Relaxed structures from a DFT study of a Si dangling bond (backed by two Si and one O) near the interface of SiO2 on Si0.75Ge0.25(001) strained to Si

They can include metastable forms and reference structures, such as a clean host or a free molecule. Learned potentials proposed many of the starting structures, and made any amorphous part.

A reaction's end (Ge20H7O69Si113, net moment 1 μB), relaxed in HSE06:
209
Lattice="10.8886 0 0 0 10.8886 0 0.5327 0.1803 30.2467" pbc="T T T"
O 2.815 8.179 0.174
O 8.301 2.698 0.285
Si 1.658 7.085 0.616
Si 3.947 9.287 0.65
Si 4.435 4.098 0.679
Si 1.422 1.281 0.773
Si 7.23 1.552 0.783
Si 9.418 3.785 0.815
Si 7.511 7.393 0.781
Si 9.209 9.141 0.792
Si 2.856 5.428 1.877
Si 5.616 8.194 1.948
Si 8.336 5.521 1.996
Si 0.126 8.192 2.009
Si 2.858 10.862 2.038
Si 0.083 2.628 2.122
Si 5.698 2.756 2.098
Si 8.299 10.857 2.116
Si 1.526 4.069 3.314
Si 4.234 6.785 3.282
Si 4.227 1.39 3.355
Si 7.014 4.151 3.423
Si 9.715 6.798 3.4
Si 1.492 9.52 3.398
Si 6.869 9.546 3.42
Si 9.643 1.308 3.493
Si 2.883 2.756 4.719
Si 2.897 8.155 4.692
Si 8.31 8.184 4.72
Si 8.339 2.759 4.784
Ge 0.163 5.398 4.768
Ge 5.547 5.445 4.764
Ge 0.13 10.834 4.834
Ge 5.526 10.902 4.809
Ge 1.556 6.815 6.149
Ge 1.528 1.393 6.159
Ge 6.955 1.408 6.179
Si 4.2 4.072 6.165
Si 9.68 4.056 6.19
Ge 6.959 6.838 6.159
Si 4.172 9.495 6.162
Si 9.623 9.483 6.189
Si 5.563 2.753 7.548
Si 8.319 5.425 7.526
Si 5.558 8.19 7.542
Si 11.017 8.153 7.525
Si 2.855 10.87 7.538
Si 0.137 2.721 7.567
Si 2.884 5.431 7.558
Si 8.307 10.882 7.551
Si 4.197 1.38 8.869
Si 9.647 1.367 8.92
Si 1.524 4.06 8.902
Si 6.961 4.079 8.898
Si 4.214 6.825 8.916
Si 9.663 6.793 8.877
Si 1.487 9.509 8.885
Si 6.929 9.533 8.899
Si 8.306 8.159 10.216
Si 2.894 2.732 10.27
Si 8.306 2.742 10.29
Ge 5.583 5.433 10.289
Ge 11.012 5.404 10.268
Si 2.855 8.196 10.273
Ge 5.533 10.908 10.268
Ge 11.004 10.854 10.293
Si 9.602 9.469 11.641
Ge 1.542 1.365 11.675
Ge 6.896 1.415 11.704
Si 4.225 4.063 11.689
Si 9.66 4.063 11.696
Ge 1.518 6.791 11.676
Ge 6.984 6.83 11.692
Si 4.168 9.565 11.676
Si 11.043 2.716 13.033
Si 10.938 8.105 13.005
Si 5.556 8.233 12.985
Si 8.23 10.816 12.979
Si 2.918 5.426 13.061
Si 8.338 5.427 13.087
Si 2.864 10.898 13.13
Si 5.536 2.781 13.158
Si 9.615 1.287 14.234
Si 1.423 9.432 14.311
Si 1.556 4.051 14.391
Si 4.269 6.884 14.36
Si 6.877 9.524 14.414
Si 6.976 4.134 14.49
Si 9.641 6.801 14.487
Si 4.181 1.417 14.553
Si 10.893 10.751 15.575
Si 8.375 2.647 15.673
Si 2.809 8.154 15.688
Ge 11.091 5.41 15.788
Ge 5.769 5.74 15.831
Si 8.253 8.209 15.79
Si 3.013 2.967 15.933
Ge 5.579 10.913 15.889
O 1.055 0.873 16.32
Si 10.07 3.621 16.949
Si 7.301 1.163 17.127
Si 4.201 4.596 17.064
Si 1.813 6.568 17.101
Si 3.956 9.611 17.08
Si 9.404 9.749 17.065
Si 0.796 2.013 17.439
O 2.304 2.624 17.428
Ge 6.923 7.181 17.497
O 3.023 5.6 17.627
O 8.366 10.904 17.621
H 3.022 10.54 17.772
O 5.019 3.978 18.326
H 9.622 4.006 18.298
O 6.808 2.024 18.421
O 1.093 7.208 18.409
O 9.988 8.957 18.376
Si 5.322 8.573 18.614
O 11.18 1.258 18.775
Si 6.317 3.41 19.09
O 7.54 4.481 19.142
Si 10.625 7.674 19.139
O 9.584 6.422 19.175
Si 8.005 6.031 19.369
O 5.911 9.864 19.458
O 4.73 7.55 19.76
Si 10.907 1.262 20.361
O 5.837 3.109 20.585
O 11.038 8.156 20.623
O 9.321 1.202 20.738
O 0.659 2.619 20.919
O 4.64 0.802 21.029
O 7.743 6.343 20.953
Si 5.625 10.418 20.957
O 0.688 10.793 20.951
O 3.251 2.984 21.226
Si 4.551 7.682 21.368
Si 4.708 2.361 21.455
Si 10.922 9.451 21.58
O 7.03 10.896 21.566
O 1.59 4.97 21.654
O 3.035 7.269 21.735
Si 8.584 0.255 21.839
Si 1.784 3.353 21.803
O 4.917 9.21 21.78
O 9.343 9.718 21.83
O 5.522 6.691 22.182
Si 7.021 6.141 22.393
Si 2.322 6.083 22.569
O 6.992 4.587 22.861
O 5.202 2.573 22.982
O 0.768 9.171 22.979
O 8.725 0.935 23.287
O 1.547 2.813 23.301
O 3.457 5.269 23.381
O 7.714 7.012 23.569
O 1.312 6.707 23.653
Si 6.206 3.533 23.816
H 2.005 3.21 24.046
Si 0.653 8.087 24.164
O 10.013 7.787 24.503
O 7.205 2.582 24.645
Si 8.072 1.222 24.726
O 5.354 4.387 24.894
Si 3.925 5.125 24.907
Si 8.566 7.266 24.92
O 7.149 10.839 25.17
O 1.383 8.654 25.466
O 2.787 4.179 25.577
O 4.038 6.574 25.591
O 9.298 1.473 25.744
O 8.679 5.859 25.724
O 7.936 8.413 25.884
O 5.423 8.831 25.984
H 2.864 10.618 26.06
Si 6.855 9.586 26.163
O 0.746 2.713 26.374
Si 2.146 9.471 26.626
Si 4.518 7.669 26.681
Si 10.136 2.283 26.852
Si 1.995 3.611 26.862
O 9.353 3.671 27.176
Si 8.932 5.241 27.197
O 3.217 8.422 27.285
O 3.021 2.694 27.709
O 5.233 4.153 27.695
O 1.514 4.874 27.731
O 1.062 10.013 27.698
O 6.891 10.216 27.663
O 5.348 6.836 27.807
O 10.114 6.13 27.895
O 5.285 1.444 27.991
O 7.557 5.373 28.027
O 10.323 1.243 28.087
Si 4.514 2.829 28.311
Si 5.986 5.445 28.348
Si 6.109 0.254 28.736
Si 11.385 5.595 28.755
Si 11.094 10.87 28.763
O 1.335 6.731 29.549
O 10.056 9.87 29.506
H 7.764 7.318 29.596
O 5.088 10.196 29.563
O 7.168 0.97 29.715
O 10.746 4.513 29.759
O 1.201 0.546 29.899
O 4.447 3.081 29.909
O 5.777 5.346 29.957
H 2.184 3.798 30.14
H 2.365 4.524 30.135

A reaction's end (Ge20H7O69Si113, net moment 1 μB), relaxed in HSE06:
209
Lattice="10.8886 0 0 0 10.8886 0 0.5327 0.1803 30.2467" pbc="T T T"
O 2.815 8.219 0.159
O 8.323 2.715 0.281
H 1.757 4.363 0.521
Si 4.466 4.074 0.619
Si 1.642 7.136 0.567
Si 3.941 9.331 0.633
Si 1.305 1.282 0.719
Si 7.252 1.565 0.776
Si 9.431 3.799 0.848
Si 7.473 7.377 0.783
Si 9.162 9.11 0.762
Si 2.575 5.162 1.538
Si 5.587 8.206 1.933
Si 2.83 0.035 1.988
Si 8.321 5.527 2.003
Si 0.106 8.21 1.985
Si 5.705 2.763 2.086
Si 8.289 10.844 2.099
Si 0.049 2.612 2.174
Si 4.216 1.406 3.336
Si 1.493 4.052 3.345
Si 4.236 6.822 3.296
Si 7.006 4.154 3.423
Si 9.709 6.811 3.389
Si 6.853 9.548 3.41
Si 1.475 9.558 3.357
Si 9.609 1.282 3.504
Si 2.883 2.762 4.723
Si 2.871 8.183 4.667
Si 8.299 8.191 4.71
Si 8.322 2.757 4.785
Ge 0.15 5.416 4.77
Ge 5.528 5.445 4.753
Ge 0.119 10.831 4.837
Ge 5.51 10.91 4.791
Ge 1.543 6.838 6.139
Ge 1.519 1.398 6.154
Ge 6.936 1.411 6.176
Si 4.189 4.08 6.168
Si 9.669 4.061 6.183
Ge 6.949 6.847 6.151
Si 4.158 9.508 6.151
Si 9.609 9.483 6.19
Si 5.552 2.76 7.549
Si 2.87 5.449 7.548
Si 8.307 5.428 7.521
Si 5.543 8.197 7.53
Si 11.003 8.159 7.528
Si 2.844 10.878 7.536
Si 8.294 10.887 7.546
Si 11.017 2.729 7.561
Si 4.186 1.387 8.869
Si 9.637 1.373 8.914
Si 1.514 4.072 8.895
Si 6.952 4.084 8.897
Si 4.204 6.834 8.911
Si 9.651 6.796 8.875
Si 1.476 9.516 8.884
Si 6.917 9.538 8.892
Si 8.295 8.164 10.212
Si 2.883 2.742 10.266
Si 8.298 2.747 10.288
Ge 5.574 5.44 10.285
Ge 11.002 5.408 10.267
Si 2.847 8.203 10.27
Ge 5.524 10.913 10.265
Ge 10.993 10.861 10.29
Si 9.593 9.473 11.637
Ge 1.533 1.372 11.671
Ge 6.889 1.418 11.702
Si 4.217 4.069 11.686
Si 9.652 4.066 11.695
Ge 1.511 6.796 11.672
Ge 6.975 6.834 11.69
Si 4.159 9.57 11.674
Si 11.034 2.72 13.033
Si 10.931 8.11 13.002
Si 5.549 8.238 12.983
Si 8.224 10.82 12.978
Si 2.911 5.432 13.059
Si 8.331 5.431 13.085
Si 2.855 10.905 13.127
Si 5.529 2.785 13.155
Si 9.608 1.289 14.236
Si 1.416 9.437 14.309
Si 1.549 4.056 14.389
Si 4.263 6.889 14.358
Si 6.871 9.526 14.413
Si 4.175 1.42 14.55
Si 6.97 4.136 14.488
Si 9.636 6.804 14.484
Si 10.888 10.753 15.578
Si 8.368 2.649 15.675
Si 2.803 8.159 15.687
Ge 11.085 5.412 15.788
Ge 5.764 5.744 15.827
Si 8.251 8.212 15.789
Si 3.008 2.972 15.929
Ge 5.573 10.916 15.888
O 1.05 0.873 16.324
Si 10.066 3.621 16.949
Si 7.294 1.164 17.128
Si 4.196 4.601 17.06
Si 1.807 6.572 17.1
Si 3.955 9.611 17.083
Si 9.399 9.75 17.068
Si 0.795 2.015 17.441
O 2.301 2.629 17.424
Ge 6.925 7.177 17.495
O 3.018 5.605 17.624
O 8.361 10.906 17.621
H 3.024 10.537 17.78
O 5.013 3.979 18.321
H 9.622 4.005 18.3
O 6.798 2.02 18.423
O 1.089 7.213 18.409
O 9.982 8.958 18.381
Si 5.328 8.568 18.61
O 11.189 1.264 18.783
Si 6.308 3.409 19.089
O 7.535 4.476 19.137
Si 10.622 7.676 19.144
O 9.582 6.422 19.178
Si 8.005 6.024 19.371
O 5.922 9.856 19.454
O 4.741 7.543 19.756
Si 10.912 1.26 20.368
O 5.822 3.115 20.583
O 11.039 8.156 20.628
O 9.325 1.195 20.736
O 0.66 2.615 20.937
O 4.646 0.794 21.014
O 7.748 6.32 20.958
Si 5.634 10.412 20.952
O 0.693 10.79 20.957
O 3.248 2.969 21.261
Si 4.561 7.675 21.364
Si 4.711 2.348 21.46
Si 10.929 9.448 21.59
O 7.036 10.89 21.565
O 1.591 4.971 21.659
O 3.044 7.264 21.726
Si 8.589 0.253 21.841
Si 1.78 3.353 21.822
O 4.927 9.203 21.775
O 9.35 9.716 21.842
O 5.53 6.683 22.18
Si 7.023 6.119 22.396
Si 2.333 6.083 22.567
O 6.987 4.566 22.869
O 5.229 2.531 22.983
O 0.779 9.169 22.988
O 8.732 0.941 23.285
O 1.529 2.834 23.326
O 3.471 5.261 23.368
O 7.719 6.982 23.575
O 1.345 6.715 23.667
Si 6.211 3.504 23.826
H 1.966 3.254 24.071
Si 0.664 8.085 24.175
O 10.022 7.763 24.483
Si 8.102 1.214 24.736
O 7.219 2.567 24.666
O 5.334 4.346 24.893
Si 3.929 5.126 24.899
Si 8.585 7.23 24.917
O 7.2 10.819 25.187
O 1.359 8.658 25.494
O 2.752 4.241 25.583
O 4.083 6.582 25.562
O 9.346 1.461 25.736
O 8.719 5.818 25.712
O 7.955 8.37 25.888
O 5.447 8.843 25.984
H 2.844 10.612 26.099
Si 6.896 9.562 26.171
O 0.778 2.712 26.426
Si 4.548 7.668 26.666
Si 2.144 9.452 26.66
Si 10.167 2.253 26.871
Si 2.05 3.595 26.887
O 9.359 3.626 27.198
Si 8.979 5.206 27.188
O 3.239 8.4 27.275
O 3.143 2.65 27.602
O 5.328 4.152 27.647
O 6.95 10.169 27.68
O 10.202 6.058 27.85
O 5.389 6.834 27.783
O 1.09 9.974 27.774
O 5.394 1.429 27.914
O 1.636 4.796 27.873
O 7.621 5.399 28.034
O 10.344 1.197 28.095
Si 4.619 2.81 28.233
Si 6.042 5.451 28.326
Si 6.166 0.243 28.718
Si 0.558 5.586 28.779
Si 11.03 10.787 28.798
O 9.935 9.768 29.435
O 1.321 6.828 29.483
O 5.109 10.227 29.55
H 7.736 7.305 29.597
O 7.208 0.973 29.706
O 4.55 3.049 29.83
O 10.813 4.551 29.835
O 5.808 5.348 29.932
H 2.436 2.389 30.006
O 0.98 0.377 30.087
